Relaxed crystal structures

CaY3C6 (R3c), relaxed in r2SCAN:
{"group": "R3c", "cell": {"a": 11.677, "c": 7.298}, "sites": [["Ca", "6a", 0, 0, 0.1], ["Y", "18b", 0.8656, 0.2366, 0.6356], ["C", "18b", 0.89, 0.0821, 0.3738], ["C", "18b", 0.105, 0.4085, 0.6161]]}

CaTh3C6 (R3c), relaxed in r2SCAN:
{"group": "R3c", "cell": {"a": 12.156, "c": 7.503}, "sites": [["Ca", "6a", 0, 0, 0.1], ["Th", "18b", 0.8667, 0.2362, 0.6541], ["C", "18b", 0.8959, 0.0921, 0.4025], ["C", "18b", 0.1076, 0.4168, 0.6325]]}

Ca2B5C7 (Pmm2), relaxed in r2SCAN:
{"group": "Pmm2", "cell": {"a": 4.406, "b": 8.012, "c": 4.613}, "sites": [["Ca", "1a", 0, 0, 0], ["Ca", "1b", 0, 0.5, 0.4895], ["C", "1c", 0.5, 0, 0.3157], ["B", "2h", 0.5, 0.1654, 0.8112], ["B", "1d", 0.5, 0.5, 0.8245], ["B", "2h", 0.5, 0.3285, 0.3174], ["C", "1c", 0.5, 0, 0.6359], ["C", "2h", 0.5, 0.1576, 0.1536], ["C", "1d", 0.5, 0.5, 0.1563], ["C", "2h", 0.5, 0.3329, 0.652]]}

CaB2C4 (Ama2), relaxed in r2SCAN:
{"group": "Ama2", "cell": {"a": 8.773, "b": 7.898, "c": 4.568}, "sites": [["Ca", "4b", 0.25, 0.3442, 0.995], ["C", "4a", 0, 0, 0.3414], ["C", "4a", 0, 0, 0.6614], ["C", "8c", 0.0026, 0.1605, 0.1826], ["B", "8c", -0.0003, 0.1659, 0.8436]]}

Ca3B7C13 (Pmm2), relaxed in r2SCAN:
{"group": "Pmm2", "cell": {"a": 4.41, "b": 13.179, "c": 4.572}, "sites": [["Ca", "1a", 0, 0, 0], ["Ca", "2g", 0, 0.3042, 0.4891], ["B", "1c", 0.5, 0, 0.3459], ["B", "2h", 0.5, 0.1039, 0.8331], ["C", "2h", 0.5, 0.2, 0.3326], ["B", "2h", 0.5, 0.3018, 0.8355], ["B", "2h", 0.5, 0.402, 0.3293], ["C", "1d", 0.5, 0.5, 0.8311], ["C", "1c", 0.5, 0, 0.6773], ["C", "2h", 0.5, 0.1039, 0.1729], ["C", "2h", 0.5, 0.2027, 0.6524], ["C", "2h", 0.5, 0.2965, 0.1732], ["C", "2h", 0.5, 0.4049, 0.6698], ["C", "1d", 0.5, 0.5, 0.1456]]}

NaCa3B8C12 (Pmm2), relaxed in r2SCAN:
{"group": "Pmm2", "cell": {"a": 4.433, "b": 13.361, "c": 4.613}, "sites": [["Ca", "1a", 0, 0, 0], ["Ca", "2g", 0, 0.2896, 0.4928], ["Na", "1b", 0, 0.5, -0.0014], ["B", "1c", 0.5, 0, 0.3476], ["B", "2h", 0.5, 0.1021, 0.834], ["C", "2h", 0.5, 0.1979, 0.3329], ["B", "2h", 0.5, 0.2976, 0.8345], ["B", "2h", 0.5, 0.3988, 0.3337], ["B", "1d", 0.5, 0.5, 0.8286], ["C", "1c", 0.5, 0, 0.6794], ["C", "2h", 0.5, 0.1025, 0.175], ["C", "2h", 0.5, 0.1993, 0.6549], ["C", "2h", 0.5, 0.2936, 0.1762], ["C", "2h", 0.5, 0.3984, 0.6742], ["C", "1d", 0.5, 0.5, 0.172]]}

Ca3B7C11 (Amm2), relaxed in r2SCAN:
{"group": "Amm2", "cell": {"a": 4.403, "b": 7.991, "c": 13.765}, "sites": [["Ca", "2a", 0, 0, 0.002], ["Ca", "2a", 0, 0, 0.3348], ["Ca", "2a", 0, 0, 0.6701], ["B", "2b", 0.5, 0, 0.1105], ["C", "2b", 0.5, 0, 0.4427], ["C", "2b", 0.5, 0, 0.7761], ["C", "2b", 0.5, 0, 0.2225], ["C", "2b", 0.5, 0, 0.5498], ["C", "2b", 0.5, 0, 0.8833], ["B", "4e", 0.5, 0.169, 0.2761], ["B", "4e", 0.5, 0.1666, 0.6072], ["B", "4e", 0.5, 0.1697, 0.9409], ["C", "4e", 0.5, 0.166, 0.0536], ["C", "4e", 0.5, 0.159, 0.3895], ["C", "4e", 0.5, 0.1588, 0.7226]]}

CaC7 (Cmmm), relaxed in PBEsol:
{"group": "Cmmm", "cell": {"a": 4.32, "b": 17.456, "c": 4.441}, "sites": [["Ca", "4i", 0, 0.1425, 0], ["C", "4h", 0.3352, 0, 0.5], ["C", "8q", 0.1673, 0.0709, 0.5], ["C", "8q", 0.3332, 0.1427, 0.5], ["C", "8q", 0.1668, 0.2142, 0.5]]}

CaBC5 (Amm2), relaxed in PBEsol:
{"group": "Amm2", "cell": {"a": 4.399, "b": 7.675, "c": 4.45}, "sites": [["Ca", "2a", 0, 0, 0], ["B", "2b", 0.5, 0, 0.3627], ["C", "2b", 0.5, 0, 0.7065], ["C", "4e", 0.5, 0.1723, 0.1872], ["C", "4e", 0.5, 0.1671, 0.861]]}

Ca3BC17 (Amm2), relaxed in r2SCAN:
{"group": "Amm2", "cell": {"a": 4.468, "b": 7.559, "c": 13.108}, "sites": [["Ca", "2a", 0, 0, 0.995], ["Ca", "2a", 0, 0, 0.3285], ["Ca", "2a", 0, 0, 0.6652], ["B", "2b", 0.5, 0, 0.1123], ["C", "2b", 0.5, 0, 0.4446], ["C", "2b", 0.5, 0, 0.7778], ["C", "2b", 0.5, 0, 0.2262], ["C", "2b", 0.5, 0, 0.556], ["C", "2b", 0.5, 0, 0.8891], ["C", "4e", 0.5, 0.1671, 0.2793], ["C", "4e", 0.5, 0.1652, 0.6107], ["C", "4e", 0.5, 0.1681, 0.9441], ["C", "4e", 0.5, 0.1713, 0.0539], ["C", "4e", 0.5, 0.167, 0.389], ["C", "4e", 0.5, 0.167, 0.7223]]}

LiCa3C20 (Pmmm), relaxed in r2SCAN:
{"group": "Pmmm", "cell": {"a": 4.333, "b": 12.523, "c": 4.467}, "sites": [["Ca", "1a", 0, 0, 0], ["Ca", "2o", 0.5, 0.2912, 0], ["Li", "1e", 0, 0.5, 0], ["C", "2j", 0.3334, 0, 0.5], ["C", "4z", 0.1665, 0.0998, 0.5], ["C", "4z", 0.3332, 0.1998, 0.5], ["C", "4z", 0.1668, 0.2996, 0.5], ["C", "4z", 0.3332, 0.3998, 0.5], ["C", "2l", 0.166, 0.5, 0.5]]}

Ca3B7C11 (Amm2), relaxed in r2SCAN:
{"group": "Amm2", "cell": {"a": 4.401, "b": 23.943, "c": 4.606}, "sites": [["Ca", "2a", 0, 0, 0], ["Ca", "4d", 0, 0.1671, 0.4938], ["B", "2b", 0.5, 0, 0.3436], ["C", "2b", 0.5, 0, 0.6737], ["B", "4e", 0.5, 0.0569, 0.8326], ["C", "4e", 0.5, 0.057, 0.1708], ["C", "4e", 0.5, 0.1097, 0.3293], ["C", "4e", 0.5, 0.112, 0.6483], ["C", "4e", 0.5, 0.1646, 0.807], ["B", "4e", 0.5, 0.1658, 0.1435], ["C", "4e", 0.5, 0.2211, 0.3132], ["B", "4e", 0.5, 0.2229, 0.6449]]}

CaLa3C6 (C2), relaxed in r2SCAN:
{"group": "I2", "cell": {"a": 8.589, "b": 8.987, "c": 8.767, "beta": 90.66}, "sites": [["Ca", "4c", 0.8088, 0.05, 0.0418], ["La", "4c", 0.1991, 0.944, 0.5533], ["La", "4c", 0.0449, 0.3033, 0.2976], ["La", "4c", 0.9457, 0.6875, 0.8045], ["C", "4c", 0.055, 0.0096, 0.2541], ["C", "4c", 0.1975, -0.0396, 0.2411], ["C", "2a", 0, 0.2844, 0], ["C", "2a", 0, 0.4341, 0], ["C", "2b", 0.5, 0.2009, 0], ["C", "2b", 0.5, 0.0564, 0], ["C", "4c", 0.7381, 0.2964, 0.3076], ["C", "4c", 0.7345, 0.2426, 0.4471]]}

Ca3B7C13 (Pmm2), relaxed in PBEsol:
{"group": "Pmm2", "cell": {"a": 4.363, "b": 13.171, "c": 4.569}, "sites": [["Ca", "1a", 0, 0, 0], ["Ca", "2g", 0, 0.305, 0.4911], ["B", "1c", 0.5, 0, 0.3456], ["B", "2h", 0.5, 0.1039, 0.8338], ["C", "2h", 0.5, 0.2, 0.3331], ["B", "2h", 0.5, 0.3018, 0.8362], ["B", "2h", 0.5, 0.402, 0.33], ["C", "1d", 0.5, 0.5, 0.8319], ["C", "1c", 0.5, 0, 0.6784], ["C", "2h", 0.5, 0.1038, 0.1741], ["C", "2h", 0.5, 0.2027, 0.653], ["C", "2h", 0.5, 0.2964, 0.1744], ["C", "2h", 0.5, 0.4049, 0.6708], ["C", "1d", 0.5, 0.5, 0.1465]]}
